Relaxed structures: AgAlSnTe4

In AgAlSnTe4, every Sn atom was replaced by Ti, Zr or Pb. Each began in the structure of AgAlSnTe4, and the atoms and the lattice relaxed within its symmetry.

AgAlSnTe4 (I-4), relaxed in BEEF-vdW (VASP):
{"group": "I-4", "cell": {"a": 6.425, "c": 12.021}, "sites": [["Ag", "2a", 0, 0, 0], ["Al", "2d", 0, 0.5, 0.75], ["Sn", "2b", 0, 0, 0.5], ["Te", "8g", 0.2406, 0.256, 0.357]]}

AgAlTiTe4 (I-4), relaxed in PBEsol (GPAW):
{"group": "I-4", "cell": {"a": 6.035, "c": 11.838}, "sites": [["Ag", "2a", 0, 0, 0], ["Al", "2d", 0, 0.5, 0.75], ["Te", "8g", 0.2259, 0.2552, 0.3642], ["Ti", "2b", 0, 0, 0.5]]}

AgAlTiTe4 (I-4), relaxed in BEEF-vdW (VASP):
{"group": "I-4", "cell": {"a": 6.349, "c": 11.899}, "sites": [["Ag", "2a", 0, 0, 0], ["Al", "2d", 0, 0.5, 0.75], ["Te", "8g", 0.2328, 0.2392, 0.3663], ["Ti", "2b", 0, 0, 0.5]]}

AgAlZrTe4 (I-4), relaxed in PBEsol (GPAW):
{"group": "I-4", "cell": {"a": 6.105, "c": 12.193}, "sites": [["Ag", "2a", 0, 0, 0], ["Al", "2d", 0, 0.5, 0.75], ["Te", "8g", 0.2377, 0.2616, 0.3609], ["Zr", "2b", 0, 0, 0.5]]}

AgAlZrTe4 (I-4), relaxed in BEEF-vdW (VASP):
{"group": "I-4", "cell": {"a": 6.461, "c": 12.169}, "sites": [["Ag", "2a", 0, 0, 0], ["Al", "2d", 0, 0.5, 0.75], ["Te", "8g", 0.244, 0.755, 0.6367], ["Zr", "2b", 0, 0, 0.5]]}

AgAlPbTe4 (I-4), relaxed in PBEsol (GPAW):
{"group": "I-4", "cell": {"a": 6.178, "c": 11.928}, "sites": [["Ag", "2a", 0, 0, 0], ["Al", "2d", 0, 0.5, 0.75], ["Pb", "2b", 0, 0, 0.5], ["Te", "8g", 0.2209, 0.7419, 0.1481]]}

AgAlPbTe4 (I-4), relaxed in BEEF-vdW (VASP):
{"group": "I-4", "cell": {"a": 6.468, "c": 12.226}, "sites": [["Ag", "2a", 0, 0, 0], ["Al", "2d", 0, 0.5, 0.75], ["Pb", "2b", 0, 0, 0.5], ["Te", "8g", 0.236, 0.7504, 0.1467]]}

AgAlTiTe4 (I-4), held on the lattice of AgAlSnTe4, relaxed in r2SCAN (VASP):
{"group": "I-4", "cell": {"a": 6.326, "c": 11.874}, "sites": [["Ag", "2a", 0, 0, 0], ["Al", "2d", 0, 0.5, 0.75], ["Te", "8g", 0.2366, 0.761, 0.6308], ["Ti", "2b", 0, 0, 0.5]]}

AgAlTiTe4 (I-4), held on the lattice of AgAlSnTe4, relaxed in PBEsol (GPAW):
{"group": "I-4", "cell": {"a": 6.164, "c": 11.775}, "sites": [["Ag", "2a", 0, 0, 0], ["Al", "2d", 0, 0.5, 0.75], ["Te", "8g", 0.2318, 0.2485, 0.3668], ["Ti", "2b", 0, 0, 0.5]]}

AgAlTiTe4 (I-4), held on the lattice of AgAlSnTe4, relaxed in BEEF-vdW (VASP):
{"group": "I-4", "cell": {"a": 6.428, "c": 12.016}, "sites": [["Ag", "2a", 0, 0, 0], ["Al", "2d", 0, 0.5, 0.75], ["Te", "8g", 0.2335, 0.7631, 0.6315], ["Ti", "2b", 0, 0, 0.5]]}
